Relaxed structures: Pnma NiSi(001) on Pm-3m KHgF3(100)

6 cells of NiSi(001) on 5 of KHgF3(100), with [100] along [012]; the film is strained by +1.0% and −1.3% in the plane and +0.1% along its normal. The learned potential PET-MAD placed the film on the substrate, for up to three pairs of terminations. DFT then relaxed up to 6 Å on each side of the interface, with the rest of the substrate held and the rest of the film rigid, and the same atoms of each slab alone.

The interface (75 F, 25 Hg, 25 K, 60 Ni and 60 Si atoms), relaxed in r2SCAN+rVV10:
245
Lattice="4.5102 9.0205 0 -9.0205 4.5102 0 0 0 48" pbc="T T F"
F -2.383 2.967 6.971
F -6.893 7.477 6.971
F -2.383 7.477 6.971
F 2.127 7.477 6.971
F -2.383 11.988 6.971
K -4.629 4.198 7.332
K -0.119 4.198 7.332
K -4.629 8.708 7.332
K -0.118 8.708 7.332
K -4.629 13.219 7.332
F -0.188 1.912 8.727
F -4.698 6.422 8.727
F -0.188 6.422 8.727
F -4.698 10.932 8.727
F -0.188 10.932 8.727
Hg -2.447 2.162 9.045
Hg -6.958 6.672 9.045
Hg -2.447 6.672 9.045
Hg 2.063 6.672 9.045
Hg -2.447 11.182 9.045
F -7.265 4.448 9.572
F -2.755 4.448 9.572
F 1.755 4.448 9.572
F -2.755 8.958 9.572
F 1.755 8.958 9.572
F -1.782 2.24 11.217
F -6.292 6.75 11.217
F -1.782 6.75 11.217
F 2.729 6.75 11.217
F -1.782 11.26 11.217
K -4.793 4.516 11.376
K -0.283 4.516 11.376
K -4.793 9.026 11.376
K -0.283 9.026 11.376
K 4.227 9.026 11.376
F -4.51 2.255 13.444
Hg -2.255 2.255 13.444
F 0 2.255 13.444
F -6.765 4.51 13.444
F -2.255 4.51 13.444
F 2.255 4.51 13.444
Hg -6.765 6.765 13.444
F -4.51 6.765 13.444
Hg -2.255 6.765 13.444
F 0 6.765 13.444
Hg 2.255 6.765 13.444
F -2.255 9.021 13.444
F 2.255 9.021 13.444
F -4.51 11.276 13.444
Hg -2.255 11.276 13.444
K 0 0 15.699
F -2.255 2.255 15.699
K -4.51 4.51 15.699
K 0 4.51 15.699
F -6.765 6.765 15.699
F -2.255 6.765 15.699
F 2.255 6.765 15.699
K -4.51 9.021 15.699
K 0 9.021 15.699
F -2.255 11.276 15.699
F -4.51 2.255 17.954
Hg -2.255 2.255 17.954
F 0 2.255 17.954
F -6.765 4.51 17.954
F -2.255 4.51 17.954
F 2.255 4.51 17.954
Hg -6.765 6.765 17.954
F -4.51 6.765 17.954
Hg -2.255 6.765 17.954
F 0 6.765 17.954
Hg 2.255 6.765 17.954
F -2.255 9.021 17.954
F 2.255 9.021 17.954
F -4.51 11.276 17.954
Hg -2.255 11.276 17.954
K 0 0 20.209
F -2.255 2.255 20.209
K -4.51 4.51 20.209
K 0 4.51 20.209
F -6.765 6.765 20.209
F -2.255 6.765 20.209
F 2.255 6.765 20.209
K -4.51 9.021 20.209
K 0 9.021 20.209
F -2.255 11.276 20.209
F -4.51 2.255 22.464
Hg -2.255 2.255 22.464
F 0 2.255 22.464
F -6.765 4.51 22.464
F -2.255 4.51 22.464
F 2.255 4.51 22.464
Hg -6.765 6.765 22.464
F -4.51 6.765 22.464
Hg -2.255 6.765 22.464
F 0 6.765 22.464
Hg 2.255 6.765 22.464
F -2.255 9.021 22.464
F 2.255 9.021 22.464
F -4.51 11.276 22.464
Hg -2.255 11.276 22.464
K -0.035 9.068 24.029
K -0.01 0.269 24.23
K -4.581 9.071 24.221
K 0.094 4.681 24.328
K -4.365 4.397 24.398
F 2.334 5.961 24.674
F -2.183 6.24 24.741
F -6.517 7.163 24.66
F -1.373 11.225 24.664
F -2.734 2.246 24.772
F 2.187 8.606 25.094
F -3.98 11.517 25.137
Hg 3.247 7.24 26.553
F -1.63 8.292 26.65
F -0.824 3.432 26.668
Hg -2.263 11.067 26.693
F -0.521 1.132 26.838
Hg -6.878 7.604 26.775
Hg 1.3 9.974 26.816
F -4.276 3.51 26.915
F -7.082 4.718 26.994
Hg -2.175 5.785 26.979
F 0.788 5.972 26.98
F -4.684 9.117 26.983
F -4.661 6.246 27.104
Si -0.593 2.378 27.927
Si -1.462 8.658 28.257
Si 1.237 6.58 28.434
Si -3.91 3.667 28.505
Si -4.613 9.719 28.522
Si -7.003 5.134 28.573
Ni -4.75 5.861 29.023
Ni 3.422 7.288 29.029
Ni 0.691 8.805 28.963
Ni 1.363 2.834 29.059
Ni -1.815 4.468 29.051
Ni -2.494 10.472 29.061
Ni -2.48 2.074 29.365
Ni -0.78 6.83 29.547
Ni 0.034 0.784 29.68
Ni 2.429 5.117 29.734
Ni -3.334 8.175 29.675
Ni -5.804 3.625 29.751
Si 0.211 4.633 30.104
Si -0.338 10.582 30.079
Si -3.583 12.21 30.097
Si -5.616 7.606 30.151
Si -2.829 6.042 30.274
Si 2.527 8.984 30.272
Si -2.046 3.596 31.11
Si 0.187 8.17 31.129
Si 0.94 2.19 31.179
Si -5.087 5.151 31.187
Si 3.179 6.62 31.205
Si -2.776 9.729 31.18
Ni -1.264 1.51 31.797
Ni -4.25 2.98 31.795
Ni -7.298 4.511 31.797
Ni 0.95 6.009 31.798
Ni -1.999 7.531 31.805
Ni -4.979 9.005 31.811
Ni -0.143 3.767 32.432
Ni -3.131 5.239 32.44
Ni -6.148 6.768 32.437
Ni -0.863 9.776 32.425
Ni -3.9 11.281 32.44
Ni 2.118 8.26 32.459
Si 2.073 4.417 32.999
Si -0.939 5.92 33.032
Si -3.927 7.409 33.026
Si 4.328 8.925 33.026
Si 1.325 10.425 33.027
Si -1.684 11.927 33.004
Si -0.876 2.275 33.977
Si -3.882 3.779 33.977
Si -6.889 5.282 33.977
Si 1.379 6.785 33.977
Si -1.627 8.289 33.977
Si -4.634 9.792 33.977
Ni 1.333 2.931 34.56
Ni -1.674 4.434 34.56
Ni -4.681 5.938 34.56
Ni 3.588 7.441 34.56
Ni 0.581 8.944 34.56
Ni -2.426 10.448 34.56
Ni 0.205 0.676 35.235
Ni -2.801 2.179 35.235
Ni -5.808 3.683 35.235
Ni 2.461 5.186 35.235
Ni -0.546 6.69 35.235
Ni -3.553 8.193 35.235
Si 0.252 4.53 35.819
Si -2.755 6.033 35.819
Si -5.762 7.537 35.819
Si 2.507 9.04 35.819
Si -0.5 10.544 35.819
Si -3.506 12.047 35.819
Si 0.95 2.164 36.752
Si -2.057 3.667 36.752
Si -5.063 5.17 36.752
Si 3.205 6.674 36.752
Si 0.199 8.177 36.752
Si -2.808 9.681 36.752
Ni -1.256 1.511 37.338
Ni -4.262 3.015 37.338
Ni -7.269 4.518 37.338
Ni 1 6.022 37.338
Ni -2.007 7.525 37.338
Ni -5.014 9.028 37.338
Ni -0.138 3.748 37.997
Ni -3.145 5.252 37.997
Ni -6.151 6.755 37.997
Ni 2.118 8.258 37.997
Ni -0.889 9.762 37.997
Ni -3.896 11.265 37.997
Si 2.065 4.393 38.534
Si -0.942 5.896 38.534
Si -3.949 7.399 38.534
Si 4.32 8.903 38.534
Si 1.313 10.406 38.534
Si -1.693 11.91 38.534
Si -0.878 2.267 39.582
Si -3.885 3.77 39.582
Si -6.892 5.273 39.582
Si 1.377 6.777 39.582
Si -1.63 8.28 39.582
Si -4.637 9.784 39.582
Ni 1.311 2.883 40.04
Ni -1.696 4.387 40.04
Ni -4.703 5.89 40.04
Ni 3.566 7.394 40.04
Ni 0.559 8.897 40.04
Ni -2.448 10.4 40.04
Ni 0.162 0.59 40.696
Ni -2.844 2.094 40.696
Ni -5.851 3.597 40.696
Ni 2.417 5.1 40.696
Ni -0.589 6.604 40.696
Ni -3.596 8.107 40.696
Si 0.26 4.54 41.085
Si -2.747 6.044 41.085
Si -5.754 7.547 41.085
Si 2.515 9.05 41.085
Si -0.492 10.554 41.085
Si -3.499 12.057 41.085

The strained slab of Pnma NiSi(001) alone (60 Ni and 60 Si atoms), relaxed in r2SCAN+rVV10:
120
Lattice="4.5102 9.0205 0 -9.0205 4.5102 0 0 0 25.92" pbc="T T F"
Si -0.69 2.717 6.581
Si -1.371 8.695 6.581
Si -3.927 3.524 6.948
Si 1.214 6.588 6.944
Ni -1.908 4.463 7.229
Si -6.947 5.24 7.185
Ni 0.756 8.767 7.229
Si -4.619 9.718 7.194
Ni 1.427 2.865 7.308
Ni -4.661 5.688 7.282
Ni 3.382 7.304 7.282
Ni -2.522 10.478 7.309
Ni -0.066 0.852 7.772
Ni -2.522 2.018 7.787
Ni -0.832 6.81 7.787
Ni -3.238 8.076 7.771
Ni -5.85 3.55 8.007
Ni 2.389 5.068 8.007
Si 0.149 4.604 8.235
Si -0.365 10.499 8.234
Si -5.539 7.518 8.276
Si -3.644 12.208 8.275
Si -2.837 5.992 8.531
Si 2.535 8.945 8.532
Si 0.906 2.162 9.377
Si -2.049 3.62 9.358
Si 0.164 8.15 9.359
Si -2.774 9.64 9.377
Si -5.086 5.106 9.469
Si 3.175 6.614 9.47
Ni -4.239 2.942 9.941
Ni -7.308 4.52 9.941
Ni 0.936 5.993 9.941
Ni -4.98 8.995 9.941
Ni -1.26 1.504 10.009
Ni -2.002 7.512 10.009
Ni -0.136 3.753 10.625
Ni -6.172 6.77 10.615
Ni -0.877 9.761 10.625
Ni -3.863 11.253 10.615
Ni -3.124 5.239 10.676
Ni 2.105 8.263 10.677
Si 2.075 4.417 11.186
Si -0.924 5.901 11.23
Si -3.947 7.41 11.22
Si 4.335 8.907 11.22
Si 1.315 10.42 11.23
Si -1.673 11.929 11.186
Si -0.874 2.265 12.166
Si -3.881 3.769 12.166
Si -6.888 5.272 12.166
Si 1.381 6.776 12.166
Si -1.626 8.279 12.166
Si -4.633 9.783 12.166
Ni 1.334 2.921 12.749
Ni -1.673 4.425 12.749
Ni -4.679 5.928 12.749
Ni 3.589 7.431 12.749
Ni 0.583 8.935 12.749
Ni -2.424 10.438 12.749
Ni 0.207 0.666 13.424
Ni -2.8 2.17 13.424
Ni -5.807 3.673 13.424
Ni 2.462 5.177 13.424
Ni -0.545 6.68 13.424
Ni -3.552 8.184 13.424
Si 0.254 4.52 14.008
Si -2.753 6.024 14.008
Si -5.76 7.527 14.008
Si 2.509 9.031 14.008
Si -0.498 10.534 14.008
Si -3.505 12.037 14.008
Si 0.952 2.154 14.941
Si -2.055 3.657 14.941
Si -5.062 5.161 14.941
Si 3.207 6.664 14.941
Si 0.2 8.168 14.941
Si -2.807 9.671 14.941
Ni -1.254 1.502 15.528
Ni -4.261 3.005 15.528
Ni -7.268 4.509 15.528
Ni 1.001 6.012 15.528
Ni -2.006 7.515 15.528
Ni -5.013 9.019 15.528
Ni -0.136 3.739 16.186
Ni -3.143 5.242 16.186
Ni -6.15 6.745 16.186
Ni 2.119 8.249 16.186
Ni -0.888 9.752 16.186
Ni -3.895 11.256 16.186
Si 2.067 4.383 16.723
Si -0.94 5.886 16.723
Si -3.947 7.39 16.723
Si 4.322 8.893 16.723
Si 1.315 10.397 16.723
Si -1.692 11.9 16.723
Si -0.877 2.257 17.771
Si -3.884 3.76 17.771
Si -6.89 5.264 17.771
Si 1.378 6.767 17.771
Si -1.629 8.271 17.771
Si -4.635 9.774 17.771
Ni 1.312 2.874 18.229
Ni -1.695 4.377 18.229
Ni -4.702 5.88 18.229
Ni 3.567 7.384 18.229
Ni 0.56 8.887 18.229
Ni -2.446 10.391 18.229
Ni 0.164 0.581 18.885
Ni -2.843 2.084 18.885
Ni -5.85 3.587 18.885
Ni 2.419 5.091 18.885
Ni -0.588 6.594 18.885
Ni -3.595 8.098 18.885
Si 0.261 4.53 19.274
Si -2.745 6.034 19.274
Si -5.752 7.537 19.274
Si 2.517 9.041 19.274
Si -0.49 10.544 19.274
Si -3.497 12.048 19.274
